Relaxed point defects in Ag3NSeO3 (R3c)

Each is one defect in a periodic cell, named by the atoms that it adds and removes. Nearby atoms may have rearranged, and its site needn't be the most stable one. Unless it was free, the lattice is the bulk crystal's, which may come from another functional.

Pd in place of one Ag atom (Ag23N8O24PdSe8, charge +1), relaxed in r2SCAN:
64
Lattice="0 9.7713 3.8515 8.4622 -4.8857 3.8515 8.4622 4.8857 -3.8515" pbc="T T T"
N 8.413 5.018 -3.109
Se 8.431 4.921 -1.323
N 8.499 9.76 -1.161
N 4.207 2.444 -1.121
N 12.718 2.446 -1.13
O 7.261 3.862 -0.758
O 9.901 4.37 -0.727
O 8.135 6.446 -0.693
Ag 7.877 1.923 0.03
Ag 11.334 5.832 0.045
Ag 6.133 6.883 0.054
Se 12.737 2.441 0.602
Se 4.235 2.451 0.611
Se 8.461 9.761 0.582
N 8.469 0.011 0.799
N 12.668 7.327 0.817
N 4.202 7.353 0.844
O 13.962 1.426 1.195
O 5.433 1.452 1.25
O 9.643 8.762 1.244
O 6.986 9.248 1.206
O 8.743 11.313 1.171
O 2.769 1.898 1.254
O 11.28 1.913 1.264
O 4.499 3.984 1.256
O 13.025 3.965 1.259
Ag 4.826 -0.518 1.948
Ag 13.28 -0.528 1.94
Ag 1.304 3.351 1.896
Ag 15.066 4.345 1.887
Ag 5.59 10.762 1.941
Ag 10.757 11.756 1.937
Ag 9.869 3.428 1.989
Ag 6.505 4.464 1.981
Ag 9.06 6.808 2
Se 8.479 -0.029 2.526
Se 4.206 7.338 2.575
Se 12.699 7.336 2.552
N 8.476 4.886 2.762
O 7.315 -1.122 3.136
O 9.954 -0.541 3.158
O 8.152 1.466 3.22
O 3.013 6.32 3.199
O 11.509 6.348 3.22
O 5.672 6.808 3.215
O 14.176 6.819 3.174
O 3.927 8.866 3.228
O 12.433 8.882 3.171
Ag 15.594 8.339 3.84
Ag 1.902 9.398 3.834
Pd 7.905 -2.939 3.947
Ag 11.341 0.982 3.885
Ag 6.139 1.953 3.875
Ag 3.629 4.361 3.905
Ag 12.102 4.378 3.91
Ag 7.087 8.33 3.863
Ag 10.42 9.342 3.863
Se 8.442 4.876 4.496
O 9.653 3.899 5.141
O 6.974 4.308 5.101
O 8.65 6.402 5.202
Ag 9.094 1.914 5.812
Ag 5.626 5.845 5.842
Ag 10.671 6.912 5.871

Pd in place of one Ag atom (Ag23N8O24PdSe8, charge +3, atomic moments summing to 1.8 μB), loosely relaxed in r2SCAN:
64
Lattice="0 9.7713 3.8515 8.4622 -4.8857 3.8515 8.4622 4.8857 -3.8515" pbc="T T T"
N 8.378 4.996 -3.123
Se 8.323 4.923 -1.351
N 4.27 2.386 -1.199
N 8.71 9.666 -1.16
N 12.621 2.508 -1.132
O 7.098 3.883 -0.88
O 9.77 4.339 -0.723
O 8.033 6.434 -0.696
Ag 7.715 1.858 -0.404
Ag 6.002 6.825 0.027
Ag 11.153 5.829 0.077
Se 4.295 2.376 0.546
Se 12.8 2.575 0.604
Se 8.45 9.708 0.566
N 8.427 0.161 0.682
N 4.075 7.232 0.867
N 12.452 7.294 0.889
O 13.401 4.093 1.038
O 6.931 9.176 1.041
O 5.54 1.433 1.166
O 13.875 1.428 1.203
O 2.879 1.752 1.232
O 4.461 3.936 1.159
O 8.656 11.279 1.168
O 11.342 2.391 1.411
O 9.58 8.745 1.357
Ag 15.37 4.229 1.758
Ag 5.524 10.649 1.803
Ag 4.848 -0.501 1.949
Ag 13.263 -0.537 1.898
Se 8.806 1.292 1.952
Ag 9.946 3.98 1.976
Ag 10.676 11.768 1.988
Ag 1.561 3.207 2.138
Ag 6.311 4.542 2.124
Ag 8.879 6.865 2.123
Se 4.174 7.319 2.602
Se 12.618 7.27 2.618
N 8.273 4.991 2.886
O 10.171 -0.956 2.994
O 14.128 6.764 3.145
O 7.712 1.351 3.229
O 5.687 6.898 3.225
O 3.854 8.87 3.186
O 3.023 6.305 3.303
O 11.463 6.259 3.33
O 12.364 8.805 3.276
O 8.888 -1.074 3.397
Ag 5.802 1.896 3.811
Ag 15.54 8.329 3.795
Ag 10.338 9.341 3.788
Pd 8.493 -2.879 3.923
Ag 11.338 0.69 3.939
Ag 1.86 9.288 3.895
Ag 12.05 4.276 3.962
Ag 3.576 4.365 4.024
Ag 7.043 8.389 4.093
Se 8.314 4.881 4.615
O 9.542 3.862 5.149
O 6.859 4.313 5.23
O 8.621 6.372 5.406
Ag 9.124 1.843 5.774
Ag 5.48 5.899 5.82
Ag 10.799 6.702 5.759

Pd in place of one Ag atom (Ag23N8O24PdSe8, charge -1), loosely relaxed in r2SCAN:
64
Lattice="0 9.7713 3.8515 8.4622 -4.8857 3.8515 8.4622 4.8857 -3.8515" pbc="T T T"
N 8.396 5.023 -3.124
Se 8.396 4.947 -1.373
N 8.539 9.92 -1.145
N 4.103 2.282 -1.035
N 12.762 2.412 -1.002
O 7.183 3.916 -0.81
O 9.847 4.304 -0.777
O 8.201 6.42 -0.558
Ag 7.841 1.991 -0.001
Ag 11.296 5.723 0.067
Ag 6.208 6.94 0.132
Se 8.526 9.889 0.579
Se 4.228 2.349 0.688
Se 12.715 2.377 0.725
N 8.499 0.098 0.785
N 12.652 7.2 0.855
N 4.262 7.352 0.938
O 9.715 8.858 1.196
O 7.07 9.312 1.225
O 5.503 1.414 1.291
O 11.191 1.919 1.292
O 4.475 3.923 1.257
O 8.794 11.399 1.281
O 13.788 1.28 1.407
O 13.046 3.879 1.412
O 2.843 1.796 1.455
Ag 1.17 3.315 1.81
Ag 9.812 3.471 1.837
Ag 6.5 4.418 1.84
Ag 15.13 4.341 1.88
Ag 9.102 6.87 1.87
Ag 13.13 -0.699 1.989
Ag 5.57 10.713 1.973
Ag 10.806 11.806 2.026
Ag 4.912 -0.552 2.08
Ag 10.375 -2.789 2.37
Se 8.505 0.058 2.511
N 8.446 4.921 2.561
Se 12.679 7.277 2.582
Se 4.249 7.301 2.667
O 7.347 -1.025 3.119
O 10.004 -0.415 3.139
O 12.417 8.848 3.141
O 8.172 1.552 3.206
O 14.166 6.814 3.221
O 3.089 6.245 3.268
O 11.499 6.315 3.287
O 5.732 6.814 3.288
O 3.922 8.807 3.342
Ag 15.477 8.482 3.769
Ag 10.421 9.346 3.834
Ag 1.871 9.372 3.814
Pd 7.946 -2.91 3.871
Ag 11.366 1.054 3.941
Ag 6.15 1.928 3.919
Ag 3.682 4.246 3.888
Ag 7.143 8.376 3.859
Ag 12.104 4.361 4.002
Se 8.438 4.929 4.295
O 7.011 4.296 4.937
O 8.612 6.491 4.859
O 9.684 4.004 4.981
Ag 9.099 2.069 5.797
Ag 5.759 5.844 5.961

Pd in place of one Ag atom (Ag23N8O24PdSe8, atomic moments summing to 0.9 μB), loosely relaxed in r2SCAN:
64
Lattice="0 9.7713 3.8515 8.4622 -4.8857 3.8515 8.4622 4.8857 -3.8515" pbc="T T T"
N 8.406 5.028 -3.134
Se 8.415 4.934 -1.379
N 8.519 9.87 -1.154
N 4.117 2.32 -1.061
N 12.761 2.398 -1.02
O 7.201 3.917 -0.804
O 9.863 4.307 -0.774
O 8.2 6.441 -0.661
Ag 7.843 1.996 0.007
Ag 11.295 5.736 0.074
Ag 6.217 6.912 0.12
Se 8.507 9.847 0.579
Se 4.193 2.377 0.666
Se 12.729 2.388 0.709
N 8.496 0.11 0.787
N 12.648 7.212 0.856
N 4.272 7.321 0.926
O 4.477 3.937 1.247
O 9.689 8.818 1.208
O 7.044 9.302 1.218
O 8.795 11.371 1.226
O 5.419 1.406 1.296
O 11.215 1.941 1.301
O 13.842 1.318 1.375
O 2.754 1.863 1.374
O 13.055 3.904 1.37
Ag 1.296 3.411 1.893
Ag 9.833 3.497 1.896
Ag 6.486 4.431 1.899
Ag 15.095 4.367 1.908
Ag 9.059 6.858 1.91
Ag 13.166 -0.661 1.973
Ag 4.859 -0.563 2.049
Ag 5.572 10.728 1.969
Ag 10.805 11.776 2.006
Se 8.502 0.066 2.515
N 8.434 4.935 2.649
Se 12.682 7.275 2.585
Se 4.253 7.303 2.656
O 7.336 -1.007 3.12
O 9.982 -0.451 3.141
O 8.175 1.562 3.207
O 14.173 6.811 3.216
O 12.409 8.838 3.16
O 3.09 6.252 3.267
O 11.512 6.293 3.287
O 5.734 6.835 3.301
O 3.914 8.822 3.297
Ag 15.525 8.419 3.799
Ag 10.419 9.346 3.849
Ag 1.876 9.351 3.812
Pd 7.937 -2.887 3.876
Ag 11.365 1.012 3.947
Ag 6.143 1.936 3.911
Ag 3.681 4.262 3.908
Ag 7.129 8.405 3.865
Ag 12.126 4.329 3.976
Se 8.427 4.924 4.38
O 9.674 3.986 5.028
O 6.991 4.307 5.014
O 8.603 6.469 5.033
Ag 9.11 2.022 5.795
Ag 5.697 5.829 5.929
Ag 10.536 6.93 5.966

Pd in place of one Ag atom (Ag23N8O24PdSe8, charge +2, atomic moments summing to 0.9 μB), loosely relaxed in r2SCAN:
64
Lattice="0 9.7713 3.8515 8.4622 -4.8857 3.8515 8.4622 4.8857 -3.8515" pbc="T T T"
N 8.554 4.525 -3.28
O 8.144 6.522 -1.602
Se 8.429 4.833 -1.529
N 4.257 2.586 -1.155
N 12.663 2.565 -1.182
N 8.528 9.691 -1.02
O 7.155 4.108 -0.745
O 9.812 4.485 -0.669
Ag 7.653 1.967 -0.263
Ag 6.192 7.01 -0.327
Ag 11.159 6.02 0.058
N 8.417 0.126 0.613
Se 4.298 2.516 0.571
Se 12.655 2.622 0.554
N 4.243 7.23 0.693
Se 8.41 9.73 0.704
N 12.49 7.485 0.882
O 5.529 1.502 1.104
O 13.04 4.155 1.133
O 13.791 1.556 1.196
O 11.157 2.216 1.21
O 2.886 1.923 1.277
O 4.562 4.029 1.267
O 6.913 9.227 1.258
O 9.571 8.714 1.388
O 8.706 11.265 1.37
Ag 5.473 10.792 1.845
Ag 4.889 -0.463 1.862
Ag 13.159 -0.369 1.932
Ag 15.067 4.539 1.881
Ag 10.761 11.746 1.915
Ag 9.873 3.769 2.018
Se 8.556 0.86 2.172
Ag 1.657 3.477 2.24
Ag 6.482 4.492 2.154
Ag 8.976 6.845 2.216
Se 4.34 7.336 2.414
Se 12.578 7.322 2.596
N 8.403 4.977 3.003
O 4.147 8.91 3.014
O 9.696 -0.785 3.097
O 7.196 0.445 3.089
O 3.098 6.436 3.136
O 14.031 6.65 3.127
O 5.787 6.784 3.084
O 11.392 6.297 3.232
O 12.419 8.814 3.362
Ag 5.784 1.863 3.797
Ag 12.127 4.29 3.808
Ag 15.527 8.045 3.793
Pd 8.506 -3.283 3.927
Ag 2.162 9.183 3.861
Ag 10.389 9.393 3.859
O 8.835 -1.353 3.995
Ag 11.293 0.716 3.969
Ag 3.624 4.558 4.041
Ag 7.07 8.331 3.977
Se 8.388 4.831 4.723
O 9.588 3.778 5.246
O 6.902 4.301 5.285
O 8.679 6.305 5.593
Ag 10.825 6.915 5.719
Ag 9.114 1.801 5.91
Ag 5.549 5.933 5.851

Au in place of one Ag atom (Ag23AuN8O24Se8), loosely relaxed in r2SCAN:
64
Lattice="0 9.7713 3.8515 8.4622 -4.8857 3.8515 8.4622 4.8857 -3.8515" pbc="T T T"
N 8.426 5.012 -3.077
Se 8.438 4.936 -1.313
N 4.209 2.379 -1.097
N 12.694 2.432 -1.079
N 8.453 9.796 -1.126
O 7.264 3.871 -0.764
O 9.914 4.36 -0.753
O 8.186 6.42 -0.571
Ag 7.868 1.914 0.012
Ag 11.339 5.839 0.023
Ag 6.164 6.909 0.063
Se 4.235 2.401 0.631
Se 12.655 2.418 0.65
Se 8.473 9.8 0.603
N 8.468 0 0.805
N 12.703 7.316 0.802
N 4.219 7.361 0.846
O 11.159 1.904 1.236
O 4.495 3.951 1.245
O 9.682 8.811 1.24
O 8.729 11.34 1.243
O 5.452 1.419 1.266
O 13.789 1.392 1.343
O 2.789 1.868 1.305
O 12.935 3.95 1.297
O 7.023 9.24 1.26
Ag 1.341 3.415 1.928
Ag 9.79 3.422 1.902
Ag 6.494 4.413 1.931
Ag 9.092 6.816 1.933
Ag 13.2 -0.588 1.963
Ag 4.848 -0.549 1.992
Ag 14.95 4.427 1.977
Ag 5.595 10.72 1.958
Ag 10.751 11.767 1.953
Se 8.517 -0.019 2.527
Se 12.704 7.333 2.53
Se 4.218 7.334 2.575
N 8.443 4.877 2.666
O 9.998 -0.52 3.146
O 7.345 -1.079 3.186
O 8.196 1.485 3.205
O 3.022 6.321 3.193
O 11.506 6.34 3.176
O 5.683 6.791 3.205
O 14.171 6.818 3.184
O 3.947 8.858 3.238
O 12.434 8.875 3.156
Ag 15.539 8.393 3.841
Ag 10.411 9.321 3.838
Ag 1.921 9.378 3.849
Au 7.947 -2.919 3.943
Ag 11.353 1 3.897
Ag 6.182 1.953 3.876
Ag 3.648 4.348 3.877
Ag 12.1 4.383 3.91
Ag 7.1 8.296 3.887
Se 8.466 4.889 4.397
O 8.761 6.446 4.951
O 9.662 3.901 5.063
O 7.011 4.368 5.065
Ag 9.05 1.943 5.802
Ag 10.706 6.871 5.828
Ag 5.658 5.89 5.862

Cu in place of one Ag atom (Ag23CuN8O24Se8), relaxed in r2SCAN:
64
Lattice="0 9.7713 3.8515 8.4622 -4.8857 3.8515 8.4622 4.8857 -3.8515" pbc="T T T"
N 8.412 5.091 -3.112
Se 8.447 4.965 -1.367
N 4.237 2.451 -1.128
N 12.696 2.467 -1.136
N 8.442 9.757 -1.09
O 7.311 3.866 -0.793
O 9.938 4.419 -0.803
O 8.162 6.44 -0.608
Ag 11.316 5.892 0.017
Ag 7.891 1.927 0.094
Ag 6.147 6.897 0.051
Se 4.253 2.452 0.6
Se 12.7 2.451 0.594
Se 8.453 9.786 0.638
N 12.679 7.346 0.822
N 4.204 7.363 0.829
N 8.418 -0.032 0.879
O 5.464 1.453 1.231
O 13.895 1.457 1.234
O 11.228 1.9 1.219
O 4.533 3.988 1.236
O 2.803 1.913 1.263
O 12.943 3.986 1.251
O 9.662 8.801 1.284
O 7 9.231 1.29
O 8.705 11.328 1.271
Ag 4.847 -0.509 1.95
Ag 13.293 -0.513 1.945
Ag 9.839 3.404 1.923
Ag 6.546 4.419 1.911
Ag 5.596 10.752 1.948
Ag 1.353 3.406 1.958
Ag 14.936 4.439 2.002
Ag 9.073 6.806 1.952
Ag 10.725 11.796 1.957
Se 8.5 -0.135 2.603
Se 4.199 7.34 2.559
Se 12.687 7.365 2.553
N 8.487 4.867 2.695
O 10.031 -0.566 3.156
O 3.004 6.325 3.178
O 11.506 6.349 3.199
O 5.665 6.797 3.189
O 14.164 6.875 3.199
O 3.923 8.863 3.22
O 12.382 8.9 3.171
O 7.442 -1.294 3.262
O 8.135 1.337 3.325
Ag 15.546 8.464 3.799
Ag 1.889 9.405 3.81
Cu 7.992 -2.984 3.916
Ag 11.353 0.99 3.876
Ag 6.122 1.874 3.889
Ag 3.625 4.364 3.878
Ag 12.109 4.39 3.9
Ag 7.067 8.29 3.915
Ag 10.353 9.319 3.87
Se 8.458 4.854 4.43
O 6.978 4.325 5.033
O 9.645 3.842 5.068
O 8.726 6.377 5.09
Ag 9.038 1.896 5.822
Ag 5.605 5.867 5.79
Ag 10.737 6.868 5.798

W in place of one Ag atom (Ag23N8O24Se8W, charge +1), loosely relaxed in r2SCAN:
64
Lattice="0 9.7713 3.8515 8.4622 -4.8857 3.8515 8.4622 4.8857 -3.8515" pbc="T T T"
N 8.449 4.901 -2.896
N 12.694 2.516 -1.558
N 4.088 2.507 -1.185
Se 8.685 4.796 -1.084
N 8.41 9.916 -1.069
O 10.242 4.302 -0.844
O 7.536 3.717 -0.581
O 8.447 6.256 -0.335
Ag 11.631 5.98 -0.213
Ag 8.03 1.714 0.109
Ag 6.358 6.888 0.068
Se 12.586 2.51 0.15
W 15.778 1.433 0.294
Se 4.261 2.576 0.537
O 13.89 1.243 0.647
N 4.301 7.348 0.561
Se 8.375 9.828 0.644
N 12.81 7.529 0.747
O 11.284 1.827 0.924
O 13.007 3.933 0.907
N 8.373 -0.174 0.993
O 5.475 1.563 1.123
O 4.633 4.108 1.126
O 6.889 9.281 1.215
O 2.817 2.081 1.27
O 9.553 8.824 1.303
O 16.086 2.732 1.386
O 8.601 11.351 1.381
Ag 10.747 11.758 1.514
Ag 4.846 -0.438 1.596
Ag 13.154 -0.562 1.728
Ag 1.462 3.709 1.944
Ag 5.447 10.807 1.868
Ag 14.787 4.745 2.023
Ag 10.379 -2.639 2.138
Ag 9.772 3.123 2.145
Ag 6.604 4.46 2.052
Ag 9.027 6.834 2.089
Se 4.234 7.4 2.293
Se 12.628 7.416 2.46
O 7.964 -2.824 2.655
Se 8.233 -0.102 2.763
N 8.548 4.855 2.823
O 11.443 6.311 2.925
O 3.028 6.396 2.928
O 3.95 8.929 2.941
O 5.687 6.857 2.975
O 8.254 1.596 3.122
O 14.055 6.857 3.185
O 12.249 8.891 3.173
O 9.85 -0.509 3.27
Ag 12.084 4.355 3.632
Ag 1.838 9.344 3.599
Ag 11.301 1.012 3.72
Ag 3.618 4.455 3.745
Ag 7.067 8.283 3.863
Ag 6.39 2.275 3.985
Ag 15.652 8.101 4.034
Ag 10.253 9.219 3.982
Se 8.724 5.087 4.555
O 9.823 3.829 5.067
O 7.271 4.452 5.317
Ag 5.589 5.845 5.338
Ag 8.996 1.999 5.79

W in place of one Ag atom (Ag23N8O24Se8W, charge -1), loosely relaxed in r2SCAN:
64
Lattice="0 9.7713 3.8515 8.4622 -4.8857 3.8515 8.4622 4.8857 -3.8515" pbc="T T T"
N 8.566 4.745 -3.501
N 12.474 2.719 -1.285
O 8.413 6.392 -1.181
N 8.321 9.82 -1.195
N 3.979 2.083 -0.922
Se 9.312 4.698 -0.869
O 7.853 3.925 -0.481
Ag 12.094 5.929 -0.174
Ag 8.026 1.89 0.128
Ag 6.498 6.922 0.054
Se 12.748 2.526 0.481
N 4.322 7.326 0.51
Se 8.405 9.753 0.527
O 10.025 5.06 0.582
Se 4.23 2.452 0.732
N 12.827 7.738 0.949
N 8.297 -0.024 0.96
W 15.937 1.096 1.017
O 11.205 2.005 1.021
O 4.534 4.068 1.102
O 12.853 4.185 1.102
O 9.623 8.756 1.109
O 6.964 9.181 1.186
O 8.645 11.27 1.234
O 5.539 1.579 1.332
O 14.293 0.509 1.376
O 2.868 2.029 1.637
Ag 4.912 -0.484 1.712
Ag 1.464 3.753 1.781
Ag 13.225 -1.143 1.932
Ag 6.5 4.49 1.901
Ag 14.806 4.573 1.918
Ag 10.608 11.836 1.9
Ag 8.976 6.851 2
Ag 5.561 10.652 2.024
Ag 10.462 -2.704 2.181
Ag 9.757 3.214 2.233
Se 4.249 7.337 2.235
Se 12.581 7.481 2.618
Se 8.139 -0.032 2.72
N 8.357 4.928 2.805
O 2.988 6.409 2.875
O 5.696 6.801 2.914
O 4.032 8.876 2.894
O 11.34 6.422 3.028
O 9.762 -0.459 3.223
O 8.181 1.673 3.16
O 13.936 6.767 3.356
O 12.271 8.939 3.405
Ag 11.278 1.057 3.589
Ag 12.071 4.366 3.571
Ag 2.039 9.318 3.568
Ag 15.673 8.047 3.708
O 7.362 -2.4 3.806
Ag 7.046 8.283 3.88
Ag 3.577 4.622 3.951
Ag 6.312 2.301 4.056
Ag 10.273 9.409 4.103
Se 8.328 5.032 4.512
O 8.635 6.59 5.044
O 9.524 3.999 5.111
O 6.865 4.583 5.232
Ag 8.98 1.92 5.618
Ag 5.42 6.167 5.649

Ti in place of one Ag atom (Ag23N8O24Se8Ti, charge +3), loosely relaxed in r2SCAN:
64
Lattice="0 9.7713 3.8515 8.4622 -4.8857 3.8515 8.4622 4.8857 -3.8515" pbc="T T T"
N 8.33 5.014 -3.141
N 12.78 2.599 -1.414
Se 8.409 4.959 -1.351
N 4.175 2.633 -1.229
O 9.942 4.467 -0.906
O 7.291 3.882 -0.755
O 8.13 6.496 -0.769
N 8.475 9.623 -0.841
Ag 11.229 5.999 -0.037
Ag 6.184 6.98 0.032
Ag 7.845 1.825 0.123
Se 12.906 2.559 0.308
Se 4.251 2.646 0.499
O 14.272 1.481 0.675
N 4.257 7.517 0.76
N 12.529 7.472 0.783
Se 8.424 9.718 0.876
N 8.439 -0.126 1.026
O 13.208 4.034 1.009
O 5.513 1.673 1.111
O 11.618 1.877 1.136
O 2.838 2.02 1.187
O 4.524 4.173 1.151
O 6.915 9.282 1.483
O 8.693 11.296 1.472
O 9.554 8.728 1.632
Ag 13.389 -0.415 1.734
Ag 4.842 -0.307 1.743
Ag 6.564 4.525 1.917
Ag 5.526 10.897 1.922
Ag 10.766 11.834 1.857
Ag 1.439 3.404 2.134
Ag 10.121 3.355 2.082
Ag 9.027 6.68 2.143
Ag 14.982 4.501 2.164
Se 12.632 7.423 2.511
Se 4.214 7.452 2.493
Se 8.564 -0.209 2.733
N 8.528 4.717 2.871
O 2.992 6.452 3.096
O 5.661 6.85 3.138
O 14.082 6.769 3.074
O 11.414 6.448 3.192
O 3.961 8.977 3.162
O 12.458 8.952 3.198
O 10.117 -0.475 3.279
Ti 7.477 -3.453 3.424
O 7.773 -1.656 3.485
O 7.911 1.056 3.588
Ag 5.867 1.795 3.748
Ag 11.424 1.128 3.837
Ag 3.487 4.465 3.821
Ag 12.117 4.535 3.898
Ag 7.061 8.329 3.929
Ag 1.951 9.514 3.873
Ag 15.663 8.04 3.975
Ag 10.409 9.353 3.98
Se 8.356 4.619 4.577
O 6.822 4.172 5.1
O 9.535 3.676 5.276
Ag 5.415 5.825 5.442
O 8.508 6.116 5.575
Ag 10.682 6.891 5.731
Ag 9.053 1.696 5.979

Ti in place of one Ag atom (Ag23N8O24Se8Ti, charge +1), loosely relaxed in r2SCAN:
64
Lattice="0 9.7713 3.8515 8.4622 -4.8857 3.8515 8.4622 4.8857 -3.8515" pbc="T T T"
N 8.281 4.743 -2.858
N 12.614 2.719 -1.378
N 4.317 2.547 -1.285
Se 8.435 4.901 -1.112
N 8.569 9.614 -1.063
O 9.982 4.468 -0.655
O 8.118 6.443 -0.566
O 7.352 3.864 -0.384
Ti 15.932 1.202 -0.18
Ag 11.425 6.036 -0.208
Ag 6.098 6.95 0.003
Ag 8.061 1.867 0.096
Se 12.775 2.504 0.318
Ag 7.087 12.749 0.315
Se 4.349 2.576 0.441
O 14.047 1.302 0.565
N 12.806 7.453 0.634
Se 8.48 9.645 0.65
N 4.146 7.506 0.692
N 8.505 -0.057 0.849
O 5.588 1.634 1.096
O 11.484 1.823 1.107
O 2.917 1.913 1.059
O 13.179 3.911 1.119
O 4.514 4.12 1.097
O 6.971 9.155 1.231
O 8.691 11.208 1.291
O 9.637 8.676 1.382
Ag 13.315 -0.487 1.664
Ag 4.881 -0.29 1.798
Ag 1.464 3.346 1.865
Ag 15.123 4.345 1.907
Ag 5.567 10.717 1.857
Ag 10.659 11.837 1.877
Ag 6.406 4.594 2.145
Ag 9.768 3.189 2.265
Ag 8.971 6.819 2.336
Se 12.679 7.351 2.363
Se 4.111 7.49 2.425
Se 8.362 -0.076 2.617
O 11.396 6.352 2.849
O 2.959 6.429 3.046
O 9.977 -0.417 3.13
O 8.264 1.629 3.088
O 14.046 6.663 3.057
O 5.606 6.981 3.059
O 12.412 8.858 3.059
O 3.82 9.002 3.095
N 8.288 4.958 3.157
Ag 3.52 4.368 3.631
Ag 12.009 4.478 3.71
Ag 11.294 1.114 3.769
Ag 6.296 2.079 3.797
Ag 7.033 8.46 3.844
Ag 10.426 9.326 3.894
Ag 1.846 9.39 4
O 7.981 -2.239 4.321
Se 8.309 4.87 4.853
Ag 5.174 5.948 5.265
O 9.498 3.832 5.403
O 6.886 4.52 5.741
Ag 8.952 1.745 5.756
O 8.607 6.325 5.795
Ag 10.667 7.185 5.873

Ni in place of one Ag atom (Ag23N8NiO24Se8, charge +1, atomic moments summing to 1.9 μB), loosely relaxed in r2SCAN:
64
Lattice="0 9.7713 3.8515 8.4622 -4.8857 3.8515 8.4622 4.8857 -3.8515" pbc="T T T"
N 8.446 5.08 -3.181
Se 8.439 4.997 -1.418
N 12.69 2.538 -1.266
N 4.269 2.578 -1.154
N 8.43 9.681 -1.025
O 9.944 4.495 -0.863
O 7.331 3.882 -0.83
O 8.125 6.496 -0.74
Ag 11.277 5.958 0.019
Ag 6.123 6.909 -0.021
Ag 7.922 1.935 0.147
Se 12.773 2.525 0.463
Se 4.304 2.553 0.573
Se 8.42 9.753 0.698
N 4.188 7.363 0.772
N 12.635 7.389 0.847
N 8.404 -0.079 0.92
O 14.078 1.542 0.98
O 13.004 4.048 1.132
O 5.516 1.535 1.184
O 11.374 1.919 1.193
O 2.86 1.993 1.241
O 4.606 4.069 1.244
O 6.954 9.235 1.346
O 8.661 11.322 1.294
O 9.624 8.797 1.391
Ag 4.845 -0.42 1.858
Ag 13.383 -0.396 1.901
Ag 5.579 10.819 1.948
Ag 10.689 11.83 1.927
Ag 1.427 3.441 2.023
Ag 9.944 3.416 2.034
Ag 6.623 4.485 1.968
Ag 14.933 4.465 2.029
Ag 9.082 6.822 2.118
Se 4.215 7.342 2.506
Se 8.467 -0.236 2.642
Se 12.681 7.389 2.577
N 8.553 4.89 2.87
O 5.683 6.769 3.121
O 10.01 -0.624 3.195
O 3.008 6.36 3.155
O 11.492 6.384 3.244
O 14.147 6.839 3.198
O 3.998 8.878 3.163
O 12.414 8.925 3.222
O 7.449 -1.435 3.31
O 8.057 1.199 3.405
Ni 7.531 -3.353 3.494
Ag 1.994 9.439 3.847
Ag 11.34 0.955 3.862
Ag 6.04 1.837 3.865
Ag 3.551 4.373 3.863
Ag 12.118 4.418 3.902
Ag 7.06 8.292 3.877
Ag 15.662 8.281 3.871
Ag 10.376 9.364 3.933
Se 8.417 4.779 4.594
O 6.904 4.23 5.081
O 9.605 3.766 5.203
O 8.606 6.234 5.503
Ag 5.429 5.813 5.611
Ag 9.05 1.78 5.844
Ag 10.761 6.894 5.788

Ni in place of one Ag atom (Ag23N8NiO24Se8, charge +3, atomic moments summing to 1.9 μB), loosely relaxed in r2SCAN:
64
Lattice="0 9.7713 3.8515 8.4622 -4.8857 3.8515 8.4622 4.8857 -3.8515" pbc="T T T"
N 8.5 5.014 -3.245
Se 8.458 4.988 -1.476
N 12.722 2.517 -1.246
N 4.249 2.573 -1.135
N 8.422 9.674 -1.006
O 7.322 3.908 -0.866
O 9.95 4.51 -0.875
O 8.129 6.53 -0.897
Ag 6.177 6.918 -0.063
Ag 11.257 5.995 0.018
Ag 7.865 1.976 0.162
Se 12.748 2.496 0.499
Se 4.268 2.558 0.615
N 4.256 7.352 0.747
Se 8.412 9.791 0.738
N 8.401 -0.022 0.922
N 12.637 7.396 0.861
O 13.984 1.488 1.067
O 13.017 4.029 1.144
O 5.461 1.525 1.225
O 2.801 2.029 1.249
O 11.291 1.954 1.16
O 4.589 4.084 1.242
O 8.683 11.349 1.319
O 9.61 8.81 1.402
O 6.931 9.291 1.352
Ag 4.849 -0.443 1.895
Ag 6.634 4.483 1.914
Ag 10.744 11.822 1.894
Ag 13.335 -0.414 1.95
Ag 9.906 3.449 1.973
Ag 5.555 10.832 1.99
Ag 1.431 3.445 2.122
Ag 14.914 4.478 2.079
Ag 9.081 6.847 2.124
Se 4.284 7.331 2.499
Se 12.643 7.357 2.61
Se 8.467 -0.202 2.656
N 8.549 4.911 2.82
O 3.063 6.343 3.107
O 5.743 6.773 3.119
O 4.04 8.877 3.12
O 10.023 -0.557 3.197
O 11.463 6.326 3.242
O 14.116 6.813 3.218
O 7.499 -1.454 3.3
O 12.356 8.882 3.259
Ni 7.702 -3.354 3.45
O 8.009 1.222 3.414
Ag 15.633 8.297 3.801
Ag 2.03 9.356 3.803
Ag 11.376 0.983 3.864
Ag 6.029 1.821 3.939
Ag 3.544 4.403 3.944
Ag 12.145 4.383 3.896
Ag 7.09 8.305 3.908
Ag 10.338 9.328 3.964
Se 8.418 4.76 4.542
O 6.893 4.234 5.02
O 9.591 3.725 5.142
O 8.637 6.217 5.455
Ag 5.465 5.802 5.669
Ag 9.032 1.764 5.849
Ag 10.751 6.877 5.837
